Relaxed structures: Pmn21 Cu2CdSiS4(010) on P63mc ZnS(10-10)

2 cells of Cu2CdSiS4(010) on 2 of ZnS(10-10), with [100] along [1-210]; the film is strained by +0.2% and −0.2% in the plane and +0.1% along its normal. The learned potential PET-MAD placed the film on the substrate, for up to three pairs of terminations. DFT then relaxed up to 6 Å on each side of the interface, with the rest of the substrate held and the rest of the film rigid, and the same atoms of each slab alone.

The interface (16 Cd, 32 Cu, 112 S, 16 Si and 48 Zn atoms), relaxed in r2SCAN+rVV10:
224
Lattice="7.5918 0 0 0 12.425 0 0 0 57.6" pbc="T T F"
S 3.791 0.62 6.547
S 7.587 0.62 6.547
Zn -0.001 2.664 7.227
Zn 3.795 2.664 7.227
Zn 1.893 12.233 7.608
Zn 5.689 12.233 7.608
S 1.896 9.954 7.679
S 5.692 9.954 7.679
S 1.896 3.836 7.773
S 5.692 3.836 7.773
Zn 1.893 6.008 8.352
Zn 5.689 6.008 8.352
Zn 3.795 9.543 8.822
Zn 7.59 9.543 8.822
S 3.792 7.029 8.93
S 7.588 7.029 8.93
S 1.897 0.694 9.925
S 5.693 0.694 9.925
Zn 1.897 2.979 10.058
Zn 5.693 2.979 10.058
S 3.795 3.869 11.068
S 7.591 3.869 11.068
Zn 0 6.196 11.139
Zn 3.796 6.196 11.139
S 0 10.081 11.101
S 3.795 10.081 11.101
Zn 3.795 12.41 11.077
Zn 7.591 12.41 11.077
S 1.898 6.989 12.181
S 5.694 6.989 12.181
Zn 1.898 9.319 12.181
Zn 5.694 9.319 12.181
S 0 0.776 13.277
S 3.796 0.776 13.277
Zn 0 3.107 13.277
Zn 3.796 3.107 13.277
S 1.898 3.886 14.373
S 5.694 3.886 14.373
Zn 1.898 6.209 14.373
Zn 5.694 6.209 14.373
S 1.898 10.098 14.373
S 5.694 10.098 14.373
Zn 1.898 12.422 14.373
Zn 5.694 12.422 14.373
S 0 6.989 15.469
S 3.796 6.989 15.469
Zn 0 9.319 15.469
Zn 3.796 9.319 15.469
S 1.898 0.776 16.565
S 5.694 0.776 16.565
Zn 1.898 3.107 16.565
Zn 5.694 3.107 16.565
S 0 3.886 17.66
S 3.796 3.886 17.66
Zn 0 6.209 17.66
Zn 3.796 6.209 17.66
S 0 10.098 17.66
S 3.796 10.098 17.66
Zn 0 12.422 17.66
Zn 3.796 12.422 17.66
S 1.898 6.989 18.756
S 5.694 6.989 18.756
Zn 1.898 9.319 18.756
Zn 5.694 9.319 18.756
S 0 0.776 19.852
S 3.796 0.776 19.852
Zn 0 3.107 19.852
Zn 3.796 3.107 19.852
S 1.902 3.864 20.923
S 5.69 3.864 20.923
Zn 1.893 6.183 20.944
Zn 5.7 6.183 20.944
Zn 1.898 12.419 20.913
Zn 5.694 12.419 20.913
S 1.908 10.089 20.966
S 5.684 10.089 20.966
S 3.796 6.932 22.046
Zn 0 9.212 21.976
Zn 3.796 9.221 22.034
S 0 6.928 22.062
S 1.905 0.814 23.139
S 5.689 0.814 23.139
Zn 1.911 3.295 23.195
Zn 5.682 3.295 23.195
Zn 3.797 12.205 23.748
Zn 0.001 12.233 23.757
Zn 3.797 6.033 24.245
S 0.001 10.034 24.201
S 0.001 3.767 24.286
Zn 0.001 6.034 24.294
S 3.797 10.033 24.303
S 3.797 3.761 24.353
Zn 1.862 9.108 25.223
Zn 5.732 9.108 25.222
S 1.921 6.871 25.327
S 5.672 6.87 25.328
S 1.709 3.771 27.323
S 5.886 3.772 27.324
Cu 1.868 6.034 27.455
Cu 5.721 6.035 27.457
S 1.73 9.99 27.478
S 5.864 9.99 27.477
S 7.591 0.898 28.013
Cu 1.845 12.148 28.015
Cu 5.746 12.147 28.014
Si 0.001 3.082 28.333
S 0 7.045 28.337
Cd 3.797 3.126 28.52
Si 0.001 9.142 28.488
S 3.795 6.587 28.642
S 3.796 0.518 28.703
Cd 3.797 9.064 28.701
Cd 7.591 12.377 30.441
S 0 3.476 30.466
S 0 9.813 30.511
Cd -0.001 5.991 30.635
Si 3.797 6.077 30.727
Si 3.797 12.319 30.764
S 3.798 3.952 30.93
S 3.798 10.185 30.95
Cu 1.887 2.95 31.644
Cu 1.874 9.152 31.645
Cu 5.709 2.955 31.654
Cu 5.721 9.156 31.655
S 2.078 0.677 31.759
S 5.515 0.679 31.761
S 2.102 6.891 31.763
S 5.491 6.893 31.765
S 1.699 3.781 33.794
S 5.89 3.788 33.803
S 1.699 9.993 33.794
S 5.89 10 33.803
Cu 1.92 6.052 33.906
Cu 5.668 6.064 33.913
Cu 1.92 12.264 33.906
Cu 5.668 12.276 33.913
S 0.004 0.851 34.639
S 0.004 7.064 34.639
Si 0.002 2.983 34.824
Si 0.002 9.195 34.824
Cd 3.787 2.98 35.015
Cd 3.787 9.192 35.015
S 3.794 0.438 35.09
S 3.794 6.651 35.09
S 7.588 3.545 36.892
S 7.588 9.757 36.892
Cd 7.584 6.086 36.973
Cd 7.584 12.299 36.973
Si 3.797 6.092 37.158
Si 3.797 12.305 37.158
S 3.796 3.961 37.347
S 3.796 10.174 37.347
Cu 1.867 2.953 38.067
Cu 5.713 2.95 38.08
Cu 1.867 9.166 38.067
Cu 5.713 9.163 38.08
S 2.095 0.68 38.182
S 5.493 0.679 38.187
S 2.095 6.892 38.182
S 5.493 6.892 38.187
S 1.699 3.781 40.218
S 5.89 3.788 40.227
S 1.699 9.993 40.218
S 5.89 10 40.227
Cu 1.92 6.052 40.329
Cu 5.668 6.064 40.337
Cu 1.92 12.264 40.329
Cu 5.668 12.276 40.337
S 0.004 0.851 41.063
S 0.004 7.064 41.063
Si 0.002 2.983 41.247
Si 0.002 9.195 41.247
Cd 3.787 2.98 41.439
Cd 3.787 9.192 41.439
S 3.794 0.438 41.513
S 3.794 6.651 41.513
S 7.588 3.545 43.316
S 7.588 9.757 43.316
Cd 7.584 6.086 43.396
Cd 7.584 12.299 43.396
Si 3.797 6.092 43.581
Si 3.797 12.305 43.581
S 3.796 3.961 43.771
S 3.796 10.174 43.771
Cu 1.867 2.953 44.49
Cu 5.713 2.95 44.503
Cu 1.867 9.166 44.49
Cu 5.713 9.163 44.503
S 2.095 0.68 44.605
S 5.493 0.679 44.611
S 2.095 6.892 44.605
S 5.493 6.892 44.611
S 1.72 3.794 46.627
S 5.868 3.791 46.631
S 1.72 10.007 46.627
S 5.868 10.004 46.631
Cu 1.941 6.068 46.758
Cu 5.663 6.064 46.763
Cu 1.941 12.281 46.758
Cu 5.663 12.277 46.763
S 0.003 0.859 47.443
S 0.003 7.071 47.443
Si 0 2.989 47.612
Si 0 9.201 47.612
S 3.799 0.425 47.943
Cd 3.791 2.977 47.91
S 3.799 6.638 47.943
Cd 3.791 9.19 47.91
S 7.588 3.6 49.667
S 7.588 9.813 49.667
Cd 0.007 6.175 49.829
Cd 0.007 12.387 49.829
Si 3.798 6.122 50.051
Si 3.798 12.335 50.051
Cu 1.942 2.735 50.329
Cu 5.641 2.735 50.331
S 3.793 3.975 50.32
Cu 1.942 8.948 50.329
Cu 5.641 8.947 50.331
S 3.793 10.188 50.32
S 2.096 0.662 51.076
S 5.504 0.658 51.074
S 2.096 6.874 51.076
S 5.504 6.87 51.074

The strained slab of Pmn21 Cu2CdSiS4(010) alone (16 Cd, 32 Cu, 64 S and 16 Si atoms), relaxed in r2SCAN+rVV10:
128
Lattice="7.5918 0 0 0 12.425 0 0 0 38.4" pbc="T T F"
S 1.707 3.763 7.326
S 5.884 3.763 7.324
S 1.708 9.976 7.326
S 5.885 9.975 7.325
Cu 1.838 5.856 8.045
Cu 5.75 5.855 8.043
Cu 1.839 12.068 8.044
Cu 5.751 12.068 8.044
S 7.591 0.867 8.098
S 7.59 7.08 8.098
Si 7.591 3.026 8.358
Si 0 9.239 8.358
Cd 3.797 3.05 8.566
Cd 3.797 9.262 8.566
S 3.795 0.487 8.71
S 3.795 6.699 8.71
S 7.59 3.525 10.461
Cd 7.59 6.072 10.496
S 7.591 9.737 10.461
Cd 7.59 12.285 10.496
Si 3.796 6.097 10.777
Si 3.796 12.309 10.777
S 3.797 3.965 10.936
S 3.797 10.178 10.936
Cu 1.873 2.951 11.638
Cu 5.72 2.955 11.648
Cu 1.873 9.164 11.638
Cu 5.72 9.168 11.648
S 2.075 0.68 11.764
S 5.516 0.682 11.766
S 2.075 6.893 11.764
S 5.516 6.895 11.766
S 1.697 3.781 13.791
S 5.888 3.788 13.8
S 1.697 9.993 13.791
S 5.888 10 13.8
Cu 1.918 6.052 13.903
Cu 5.666 6.064 13.91
Cu 1.918 12.264 13.903
Cu 5.666 12.277 13.91
S 0.002 0.851 14.636
S 0.002 7.064 14.636
Si 0 2.983 14.821
Si 0 9.196 14.821
Cd 3.785 2.98 15.012
Cd 3.785 9.192 15.012
S 3.793 0.438 15.086
S 3.793 6.651 15.086
S 7.586 3.545 16.889
S 7.586 9.757 16.889
Cd 7.582 6.087 16.97
Cd 7.582 12.299 16.97
Si 3.795 6.092 17.155
Si 3.795 12.305 17.155
S 3.795 3.961 17.344
S 3.795 10.174 17.344
Cu 1.866 2.953 18.064
Cu 5.711 2.95 18.076
Cu 1.866 9.166 18.064
Cu 5.711 9.163 18.076
S 2.094 0.68 18.179
S 5.492 0.679 18.184
S 2.094 6.893 18.179
S 5.492 6.892 18.184
S 1.697 3.781 20.215
S 5.888 3.788 20.224
S 1.697 9.993 20.215
S 5.888 10 20.224
Cu 1.918 6.052 20.326
Cu 5.666 6.064 20.334
Cu 1.918 12.264 20.326
Cu 5.666 12.277 20.334
S 0.002 0.851 21.06
S 0.002 7.064 21.06
Si 0 2.983 21.244
Si 0 9.196 21.244
Cd 3.785 2.98 21.436
Cd 3.785 9.192 21.436
S 3.793 0.438 21.51
S 3.793 6.651 21.51
S 7.586 3.545 23.313
S 7.586 9.757 23.313
Cd 7.582 6.087 23.393
Cd 7.582 12.299 23.393
Si 3.795 6.092 23.578
Si 3.795 12.305 23.578
S 3.795 3.961 23.768
S 3.795 10.174 23.768
Cu 1.866 2.953 24.488
Cu 5.711 2.95 24.5
Cu 1.866 9.166 24.488
Cu 5.711 9.163 24.5
S 2.094 0.68 24.602
S 5.492 0.679 24.608
S 2.094 6.893 24.602
S 5.492 6.892 24.608
S 1.719 3.794 26.624
S 5.866 3.791 26.628
S 1.719 10.007 26.624
S 5.866 10.004 26.628
Cu 1.939 6.068 26.755
Cu 5.661 6.064 26.76
Cu 1.939 12.281 26.755
Cu 5.661 12.277 26.76
S 0.002 0.859 27.44
S 0.002 7.072 27.44
Si 7.59 2.989 27.609
Si 7.59 9.201 27.609
S 3.798 0.425 27.94
Cd 3.789 2.977 27.907
S 3.798 6.638 27.94
Cd 3.789 9.19 27.907
S 7.586 3.6 29.664
S 7.586 9.813 29.664
Cd 0.005 6.175 29.826
Cd 0.005 12.388 29.826
Si 3.797 6.122 30.048
Si 3.797 12.335 30.048
Cu 1.941 2.735 30.326
Cu 5.639 2.735 30.328
S 3.791 3.975 30.317
Cu 1.941 8.948 30.326
Cu 5.639 8.947 30.328
S 3.791 10.188 30.317
S 2.094 0.662 31.073
S 5.502 0.658 31.071
S 2.094 6.874 31.073
S 5.502 6.87 31.071
